Relaxed structures from a DFT study of the reaction Ge2H6(g) → GeH3* + GeH3* (dissociative adsorption) at two neighbouring top atoms (bare Si and bare Si) on otherwise H-covered Si(111)

They can include metastable forms and reference structures, such as a clean host or a free molecule. Learned potentials proposed many of the starting structures, and made any amorphous part.

A slab (Ge2H22Si72), relaxed in r2SCAN+rVV10 with the first 27 atoms held:
96
Lattice="11.5311 0 0 -5.7655 9.9862 0 0 0 30" pbc="T T F"
H 0 0 6
H 3.844 0 6
H 7.687 0 6
H -1.922 3.329 6
H 1.922 3.329 6
H 5.765 3.329 6
H -3.844 6.657 6
H 0 6.657 6
H 3.844 6.657 6
Si 0 0 7.49
Si 3.844 0 7.49
Si 7.687 0 7.49
Si -1.922 3.329 7.49
Si 1.922 3.329 7.49
Si 5.765 3.329 7.49
Si -3.844 6.657 7.49
Si 0 6.657 7.49
Si 3.844 6.657 7.49
Si 0 2.219 8.275
Si 3.844 2.219 8.275
Si 7.687 2.219 8.275
Si -1.922 5.548 8.275
Si 1.922 5.548 8.275
Si 5.766 5.548 8.275
Si -3.844 8.877 8.275
Si 0 8.877 8.275
Si 3.844 8.877 8.275
Si 0.001 2.22 10.625
Si 3.845 2.22 10.625
Si 7.687 2.219 10.624
Si -1.922 5.549 10.623
Si 1.922 5.549 10.624
Si 5.766 5.549 10.624
Si -3.843 8.873 10.623
Si 0.002 8.875 10.625
Si 3.843 8.874 10.625
Si 1.923 1.106 11.405
Si 5.767 1.108 11.41
Si 9.61 1.108 11.407
Si -0.001 4.44 11.407
Si 3.845 4.44 11.409
Si 7.688 4.438 11.408
Si -1.92 7.766 11.413
Si 1.923 7.765 11.416
Si 5.766 7.767 11.415
Si 1.93 1.11 13.757
Si 5.768 1.109 13.763
Si 9.604 1.105 13.762
Si 7.678 4.442 13.762
Si 0.003 4.453 13.758
Si 3.848 4.453 13.761
Si 5.757 7.75 13.771
Si -1.91 7.759 13.766
Si 1.925 7.754 13.769
Si -1.92 3.331 14.525
Si 1.923 3.332 14.526
Si -5.76 9.983 14.526
Si -1.918 9.979 14.54
Si 1.921 9.976 14.548
Si 5.76 3.328 14.552
Si -3.838 6.661 14.551
Si 0.007 6.658 14.583
Si 3.838 6.655 14.596
Si 5.762 3.338 16.906
Si 9.578 3.355 16.89
Si 1.988 3.484 16.882
Si 0.11 6.6 16.937
Si 7.689 6.641 16.903
Si 5.767 9.929 16.893
Si -1.902 9.982 16.889
Si 1.92 9.97 16.9
Si 3.751 6.592 16.957
Si 0.06 2.242 17.321
Si 3.827 2.22 17.639
Si 7.677 2.202 17.652
Si -1.881 5.576 17.654
Si 5.745 5.561 17.668
Si 0.005 8.839 17.656
Si 3.829 8.839 17.664
Si -3.815 8.866 17.653
Si 1.918 5.539 18.04
H 0.365 2.454 19.015
H 3.807 2.223 19.138
H 7.679 2.213 19.149
H -1.916 5.524 19.153
H 5.789 5.536 19.164
H -3.838 8.882 19.151
H 0.003 8.887 19.153
H 3.854 8.902 19.161
H 9.805 2.743 20.315
Ge -0.253 2.418 20.509
H -0.077 0.948 20.87
H 0.56 5.393 21.448
H 2.511 3.798 21.452
Ge 1.044 3.997 21.78
H 0.783 3.666 23.25

A slab (Ge2H22Si72), relaxed in r2SCAN+rVV10 with the first 27 atoms held:
96
Lattice="11.5311 0 0 -5.7655 9.9862 0 0 0 30" pbc="T T F"
H 0 0 6
H 3.844 0 6
H 7.687 0 6
H -1.922 3.329 6
H 1.922 3.329 6
H 5.765 3.329 6
H -3.844 6.657 6
H 0 6.657 6
H 3.844 6.657 6
Si 0 0 7.49
Si 3.844 0 7.49
Si 7.687 0 7.49
Si -1.922 3.329 7.49
Si 1.922 3.329 7.49
Si 5.765 3.329 7.49
Si -3.844 6.657 7.49
Si 0 6.657 7.49
Si 3.844 6.657 7.49
Si 0 2.219 8.275
Si 3.844 2.219 8.275
Si 7.687 2.219 8.275
Si -1.922 5.548 8.275
Si 1.922 5.548 8.275
Si 5.766 5.548 8.275
Si -3.844 8.877 8.275
Si 0 8.877 8.275
Si 3.844 8.877 8.275
Si 0.002 2.22 10.625
Si 3.844 2.22 10.626
Si 7.687 2.219 10.623
Si -1.92 5.55 10.623
Si 1.924 5.55 10.623
Si 5.761 5.549 10.624
Si -3.843 8.874 10.625
Si 0.002 8.875 10.625
Si 3.843 8.873 10.623
Si 1.923 1.107 11.409
Si 5.767 1.109 11.41
Si 9.611 1.106 11.403
Si 0.003 4.44 11.406
Si 3.842 4.438 11.416
Si 7.686 4.441 11.4
Si -1.919 7.766 11.413
Si 1.924 7.766 11.416
Si 5.766 7.767 11.415
Si 7.673 4.448 13.75
Si 1.929 1.113 13.764
Si 5.769 1.11 13.763
Si 9.605 1.102 13.756
Si 3.842 4.448 13.772
Si 0.011 4.453 13.758
Si -1.908 7.76 13.766
Si 1.926 7.755 13.769
Si 5.754 7.751 13.771
Si -1.923 3.335 14.494
Si -3.838 6.664 14.547
Si -5.76 9.983 14.528
Si -1.917 9.98 14.541
Si 1.921 9.977 14.549
Si 1.919 3.329 14.557
Si 5.764 3.329 14.551
Si 0.009 6.658 14.583
Si 3.838 6.654 14.6
Si 9.573 3.363 16.847
Si 5.773 3.342 16.905
Si 1.983 3.48 16.926
Si 0.116 6.6 16.938
Si 7.688 6.645 16.899
Si 5.764 9.931 16.896
Si -1.898 9.983 16.889
Si 1.922 9.972 16.902
Si 3.749 6.59 16.96
Si 0.043 2.245 17.321
Si 3.846 2.219 17.642
Si 7.693 2.207 17.647
Si -1.88 5.574 17.636
Si 5.747 5.564 17.668
Si 0.007 8.839 17.658
Si 3.828 8.838 17.667
Si -3.813 8.87 17.652
Si 1.919 5.549 18.062
H -0.244 2.486 19.021
H 3.877 2.214 19.139
H 7.743 2.236 19.145
H -1.922 5.502 19.133
H 5.793 5.538 19.164
H -3.832 8.88 19.15
H 0.004 8.884 19.155
H 3.847 8.9 19.164
H 1.822 2.324 20.384
Ge 0.311 2.254 20.519
H -0.153 0.827 20.791
H -0.141 5.319 21.419
H -2.247 3.953 21.501
Ge -0.758 3.987 21.798
H -0.515 3.669 23.271

A slab (Ge2H22Si72), relaxed in r2SCAN+rVV10 with the first 27 atoms held:
96
Lattice="11.5311 0 0 -5.7655 9.9862 0 0 0 30" pbc="T T F"
H 0 0 6
H 3.844 0 6
H 7.687 0 6
H -1.922 3.329 6
H 1.922 3.329 6
H 5.765 3.329 6
H -3.844 6.657 6
H 0 6.657 6
H 3.844 6.657 6
Si 0 0 7.49
Si 3.844 0 7.49
Si 7.687 0 7.49
Si -1.922 3.329 7.49
Si 1.922 3.329 7.49
Si 5.765 3.329 7.49
Si -3.844 6.657 7.49
Si 0 6.657 7.49
Si 3.844 6.657 7.49
Si 0 2.219 8.275
Si 3.844 2.219 8.275
Si 7.687 2.219 8.275
Si -1.922 5.548 8.275
Si 1.922 5.548 8.275
Si 5.766 5.548 8.275
Si -3.844 8.877 8.275
Si 0 8.877 8.275
Si 3.844 8.877 8.275
Si 0.002 2.222 10.627
Si 3.845 2.221 10.626
Si 7.69 2.22 10.624
Si -1.919 5.549 10.625
Si 1.922 5.55 10.627
Si 5.766 5.548 10.621
Si -3.84 8.881 10.62
Si 0.003 8.879 10.623
Si 3.844 8.879 10.624
Si 1.924 1.112 11.412
Si 5.769 1.111 11.41
Si 9.612 1.112 11.415
Si 0.003 4.44 11.42
Si 3.845 4.441 11.411
Si 7.689 4.439 11.405
Si -1.919 7.77 11.404
Si 1.924 7.769 11.414
Si 5.771 7.77 11.395
Si 5.773 7.768 13.742
Si 1.924 1.114 13.768
Si 5.77 1.112 13.763
Si 9.614 1.112 13.771
Si 0.002 4.442 13.78
Si 3.846 4.443 13.766
Si 7.687 4.44 13.755
Si -1.919 7.772 13.754
Si 1.925 7.768 13.769
Si 3.848 0.002 14.545
Si 5.768 3.332 14.546
Si -3.84 6.66 14.533
Si 3.857 6.665 14.539
Si -5.759 9.98 14.545
Si 7.692 0.002 14.553
Si -1.924 3.333 14.554
Si 1.927 3.333 14.561
Si -0.001 6.664 14.555
Si 3.853 -0.001 16.895
Si 7.695 0.002 16.906
Si -1.922 3.333 16.914
Si 1.937 3.333 16.931
Si 5.772 3.332 16.897
Si -3.838 6.659 16.881
Si 0.006 6.66 16.913
Si 3.861 6.668 16.895
Si -5.755 9.976 16.904
Si 0.008 2.213 17.582
Si 1.942 5.561 17.6
Si 3.861 2.213 17.671
Si 7.689 2.22 17.669
Si -1.923 5.555 17.666
Si 5.778 5.551 17.658
Si -3.829 8.871 17.66
Si 0.008 8.881 17.668
Si 3.851 8.881 17.673
H 3.882 2.195 19.166
H 7.673 2.223 19.164
H -1.962 5.576 19.16
H 5.789 5.555 19.154
H -3.817 8.852 19.155
H 0.001 8.886 19.164
H 3.851 8.87 19.168
H 0.193 4.368 19.819
H 0.412 0.406 20.5
H 9.755 1.534 20.769
H 2.231 3.454 20.869
Ge 0.724 3.62 21.041
Ge -0.34 1.478 21.282
H 0.467 4.492 22.267
H -0.365 1.073 22.755

A slab (Ge2H22Si72), relaxed in r2SCAN+rVV10 with the first 27 atoms held:
96
Lattice="11.5311 0 0 -5.7655 9.9862 0 0 0 30" pbc="T T F"
H 0 0 6
H 3.844 0 6
H 7.687 0 6
H -1.922 3.329 6
H 1.922 3.329 6
H 5.765 3.329 6
H -3.844 6.657 6
H 0 6.657 6
H 3.844 6.657 6
Si 0 0 7.49
Si 3.844 0 7.49
Si 7.687 0 7.49
Si -1.922 3.329 7.49
Si 1.922 3.329 7.49
Si 5.765 3.329 7.49
Si -3.844 6.657 7.49
Si 0 6.657 7.49
Si 3.844 6.657 7.49
Si 0 2.219 8.275
Si 3.844 2.219 8.275
Si 7.687 2.219 8.275
Si -1.922 5.548 8.275
Si 1.922 5.548 8.275
Si 5.766 5.548 8.275
Si -3.844 8.877 8.275
Si 0 8.877 8.275
Si 3.844 8.877 8.275
Si 0 2.219 10.624
Si 3.845 2.218 10.623
Si 7.687 2.22 10.625
Si -1.922 5.548 10.626
Si 1.923 5.549 10.624
Si 5.765 5.547 10.624
Si -3.843 8.879 10.624
Si -0.001 8.878 10.625
Si 3.845 8.876 10.624
Si 1.924 1.111 11.411
Si 5.766 1.11 11.411
Si 9.609 1.11 11.409
Si 0.001 4.438 11.411
Si 3.843 4.436 11.411
Si 7.688 4.438 11.41
Si -1.921 7.767 11.41
Si 1.922 7.769 11.41
Si 5.767 7.766 11.404
Si 1.925 1.115 13.764
Si 5.766 1.11 13.764
Si 9.608 1.11 13.762
Si 0.002 4.438 13.766
Si 3.843 4.437 13.763
Si 7.687 4.438 13.764
Si -1.922 7.77 13.762
Si 1.922 7.769 13.763
Si 5.77 7.768 13.755
Si -1.921 3.329 14.549
Si -3.843 6.657 14.55
Si 0 6.659 14.548
Si 3.848 6.658 14.539
Si -5.762 9.985 14.537
Si 3.844 0.001 14.552
Si 7.689 0.002 14.551
Si 1.921 3.331 14.561
Si 5.766 3.329 14.552
Si 0.004 0.004 16.884
Si 3.844 0.003 16.905
Si 7.689 0.001 16.905
Si -1.919 3.328 16.901
Si 1.92 3.335 16.92
Si 5.765 3.331 16.905
Si -3.842 6.658 16.903
Si 0.004 6.657 16.9
Si 3.844 6.658 16.887
Si -0.003 2.214 17.678
Si 3.847 2.22 17.675
Si 7.689 2.221 17.669
Si -1.917 5.548 17.666
Si 1.927 5.559 17.682
Si 5.764 5.551 17.664
Si -3.845 8.879 17.664
Si 0.001 8.876 17.668
Si 3.851 8.878 17.653
H 3.861 8.873 19.147
H 3.862 2.213 19.171
H 7.693 2.226 19.165
H -1.926 5.552 19.162
H 5.756 5.556 19.16
H -3.856 8.882 19.16
H 0.003 8.873 19.165
Ge -0.052 2.091 20.056
Ge 1.983 5.679 20.061
H 10.57 0.943 20.487
H 2.672 6.973 20.489
H 1.346 1.828 20.608
H 0.572 5.677 20.643
H -0.586 3.382 20.668
H 2.757 4.503 20.652

A slab (Ge2H22Si72), relaxed in r2SCAN+rVV10 with the first 27 atoms held:
96
Lattice="11.5311 0 0 -5.7655 9.9862 0 0 0 30" pbc="T T F"
H 0 0 6
H 3.844 0 6
H 7.687 0 6
H -1.922 3.329 6
H 1.922 3.329 6
H 5.765 3.329 6
H -3.844 6.657 6
H 0 6.657 6
H 3.844 6.657 6
Si 0 0 7.49
Si 3.844 0 7.49
Si 7.687 0 7.49
Si -1.922 3.329 7.49
Si 1.922 3.329 7.49
Si 5.765 3.329 7.49
Si -3.844 6.657 7.49
Si 0 6.657 7.49
Si 3.844 6.657 7.49
Si 0 2.219 8.275
Si 3.844 2.219 8.275
Si 7.687 2.219 8.275
Si -1.922 5.548 8.275
Si 1.922 5.548 8.275
Si 5.766 5.548 8.275
Si -3.844 8.877 8.275
Si 0 8.877 8.275
Si 3.844 8.877 8.275
Si 0.001 2.22 10.625
Si 3.845 2.22 10.625
Si 7.687 2.219 10.624
Si -1.923 5.55 10.623
Si 1.922 5.55 10.624
Si 5.766 5.55 10.624
Si -3.843 8.873 10.623
Si 0.001 8.875 10.625
Si 3.843 8.874 10.625
Si 1.923 1.106 11.405
Si 5.767 1.109 11.41
Si 9.61 1.108 11.407
Si -0.001 4.441 11.407
Si 3.845 4.44 11.409
Si 7.688 4.438 11.408
Si -1.92 7.766 11.413
Si 1.923 7.766 11.416
Si 5.767 7.768 11.415
Si 1.93 1.111 13.757
Si 5.768 1.11 13.763
Si 9.604 1.105 13.761
Si 7.678 4.443 13.762
Si 0.003 4.454 13.758
Si 3.848 4.453 13.761
Si -1.911 7.759 13.766
Si 1.925 7.755 13.769
Si 5.757 7.75 13.772
Si -1.92 3.331 14.525
Si 1.922 3.333 14.525
Si -5.76 9.984 14.526
Si -1.918 9.98 14.54
Si 1.921 9.977 14.548
Si 5.76 3.328 14.552
Si -3.838 6.661 14.552
Si 0.007 6.659 14.583
Si 3.838 6.656 14.595
Si 5.762 3.338 16.907
Si 9.579 3.355 16.891
Si 1.988 3.484 16.881
Si 0.109 6.601 16.937
Si 7.688 6.641 16.905
Si 5.767 9.929 16.894
Si -1.903 9.983 16.888
Si 1.92 9.97 16.899
Si 3.752 6.593 16.955
Si 0.06 2.242 17.321
Si 3.827 2.22 17.638
Si 7.677 2.202 17.652
Si -1.881 5.577 17.655
Si 5.744 5.561 17.669
Si 0.004 8.841 17.656
Si 3.828 8.839 17.664
Si -3.815 8.867 17.654
Si 1.919 5.539 18.037
H 0.367 2.458 19.015
H 3.805 2.225 19.138
H 7.68 2.213 19.15
H -1.915 5.524 19.153
H 5.781 5.535 19.166
H -3.837 8.884 19.152
H 0.001 8.893 19.152
H 3.853 8.902 19.16
H 9.808 2.697 20.324
Ge -0.238 2.423 20.514
H -0.011 0.965 20.894
H 0.514 5.436 21.376
H 2.487 3.87 21.468
Ge 1.012 4.058 21.759
H 0.723 3.767 23.234

A slab (Ge2H22Si72), relaxed in r2SCAN+rVV10 with the first 27 atoms held:
96
Lattice="11.5311 0 0 -5.7655 9.9862 0 0 0 30" pbc="T T F"
H 0 0 6
H 3.844 0 6
H 7.687 0 6
H -1.922 3.329 6
H 1.922 3.329 6
H 5.765 3.329 6
H -3.844 6.657 6
H 0 6.657 6
H 3.844 6.657 6
Si 0 0 7.49
Si 3.844 0 7.49
Si 7.687 0 7.49
Si -1.922 3.329 7.49
Si 1.922 3.329 7.49
Si 5.765 3.329 7.49
Si -3.844 6.657 7.49
Si 0 6.657 7.49
Si 3.844 6.657 7.49
Si 0 2.219 8.275
Si 3.844 2.219 8.275
Si 7.687 2.219 8.275
Si -1.922 5.548 8.275
Si 1.922 5.548 8.275
Si 5.766 5.548 8.275
Si -3.844 8.877 8.275
Si 0 8.877 8.275
Si 3.844 8.877 8.275
Si 0 2.216 10.623
Si 3.843 2.219 10.626
Si 7.69 2.218 10.625
Si -1.923 5.546 10.623
Si 1.922 5.546 10.625
Si 5.768 5.549 10.625
Si -3.847 8.879 10.624
Si 0 8.878 10.624
Si 3.847 8.879 10.624
Si 1.921 1.11 11.415
Si 5.767 1.109 11.41
Si 9.612 1.109 11.417
Si 0 4.434 11.406
Si 3.846 4.439 11.409
Si 7.689 4.437 11.413
Si -1.925 7.767 11.4
Si 1.926 7.768 11.403
Si 5.765 7.767 11.415
Si -1.938 7.775 13.75
Si 1.913 1.105 13.77
Si 5.767 1.107 13.763
Si 9.622 1.113 13.77
Si -0.007 4.421 13.758
Si 3.844 4.431 13.764
Si 7.701 4.431 13.766
Si 1.926 7.775 13.756
Si 5.774 7.786 13.772
Si 7.695 0.006 14.549
Si 5.773 3.329 14.541
Si -0.006 6.656 14.492
Si 3.849 6.655 14.529
Si 7.684 6.651 14.548
Si 0 0.008 14.6
Si 3.843 0.002 14.55
Si -1.918 3.322 14.585
Si 1.921 3.329 14.555
Si -0.048 6.673 16.844
Si 7.7 0.009 16.902
Si 1.821 3.2 16.922
Si -1.814 3.259 16.94
Si 5.779 3.311 16.889
Si -3.833 6.665 16.9
Si 3.89 6.689 16.898
Si -1.929 9.975 16.905
Si 0.012 0.118 16.962
Si 1.92 5.497 17.317
Si 3.843 2.219 17.642
Si -1.924 5.501 17.638
Si 0.014 8.878 17.646
Si 7.722 2.233 17.658
Si 5.786 5.526 17.653
Si -3.866 8.886 17.669
Si 3.87 8.913 17.667
Si -0.002 2.225 18.065
H 1.536 5.595 19.01
H 3.862 2.196 19.139
H -1.877 5.575 19.135
H 0.014 8.819 19.144
H 7.682 2.214 19.155
H 5.769 5.536 19.152
H -3.819 8.861 19.166
H 3.827 8.867 19.164
H 2.783 3.968 20.403
Ge 2.082 5.312 20.5
H 3.078 6.45 20.689
H -0.767 4.204 21.539
H -0.646 6.709 21.474
Ge 0.083 5.425 21.831
H 0.505 5.46 23.295

A slab (Ge2H22Si72), relaxed in r2SCAN+rVV10 with the first 27 atoms held:
96
Lattice="11.5311 0 0 -5.7655 9.9862 0 0 0 30" pbc="T T F"
H 0 0 6
H 3.844 0 6
H 7.687 0 6
H -1.922 3.329 6
H 1.922 3.329 6
H 5.765 3.329 6
H -3.844 6.657 6
H 0 6.657 6
H 3.844 6.657 6
Si 0 0 7.49
Si 3.844 0 7.49
Si 7.687 0 7.49
Si -1.922 3.329 7.49
Si 1.922 3.329 7.49
Si 5.765 3.329 7.49
Si -3.844 6.657 7.49
Si 0 6.657 7.49
Si 3.844 6.657 7.49
Si 0 2.219 8.275
Si 3.844 2.219 8.275
Si 7.687 2.219 8.275
Si -1.922 5.548 8.275
Si 1.922 5.548 8.275
Si 5.766 5.548 8.275
Si -3.844 8.877 8.275
Si 0 8.877 8.275
Si 3.844 8.877 8.275
Si -0.001 2.217 10.625
Si 3.843 2.217 10.625
Si 7.689 2.218 10.625
Si -1.923 5.546 10.624
Si 1.921 5.546 10.625
Si 5.768 5.548 10.624
Si -3.843 8.88 10.624
Si -0.001 8.878 10.623
Si 3.845 8.879 10.624
Si 1.922 1.112 11.417
Si 5.767 1.109 11.411
Si 9.61 1.109 11.416
Si -0.001 4.436 11.41
Si 3.846 4.436 11.405
Si 7.689 4.436 11.412
Si -1.921 7.766 11.407
Si 1.922 7.768 11.404
Si 5.767 7.768 11.407
Si 1.914 1.106 13.772
Si 5.766 1.106 13.764
Si 9.62 1.112 13.77
Si -0.009 4.423 13.763
Si 3.844 4.427 13.758
Si 7.7 4.43 13.765
Si -1.932 7.773 13.761
Si 1.92 7.774 13.756
Si 5.779 7.789 13.759
Si 5.772 3.328 14.541
Si -0.002 6.651 14.521
Si 3.853 6.657 14.499
Si 7.684 6.651 14.543
Si 0 0.007 14.594
Si 3.843 0.002 14.557
Si 7.694 0.004 14.55
Si 1.92 3.332 14.559
Si 9.611 3.321 14.585
Si 7.696 0.005 16.904
Si 1.815 3.198 16.927
Si -1.819 3.257 16.94
Si 5.775 3.309 16.889
Si -3.838 6.665 16.893
Si -0.047 6.666 16.886
Si 3.895 6.687 16.855
Si -1.933 9.978 16.913
Si 0.009 0.116 16.954
Si 1.933 5.497 17.32
Si -1.941 5.496 17.645
Si 5.778 5.528 17.64
Si 3.87 8.901 17.649
Si 3.838 2.225 17.65
Si 7.718 2.23 17.658
Si -3.871 8.884 17.667
Si 0.009 8.882 17.657
Si -0.011 2.215 18.065
H 2.128 5.677 19.036
H 3.85 2.222 19.149
H -1.938 5.564 19.142
H 5.735 5.554 19.139
H 3.835 8.831 19.146
H 7.678 2.21 19.156
H 0.007 8.843 19.156
H -3.832 8.855 19.163
H 0.135 5.26 20.451
Ge 1.65 5.301 20.531
H 2.253 3.923 20.741
H 1.986 8.419 21.341
H 4.119 7.123 21.551
Ge 2.619 7.113 21.784
H 2.321 6.857 23.257
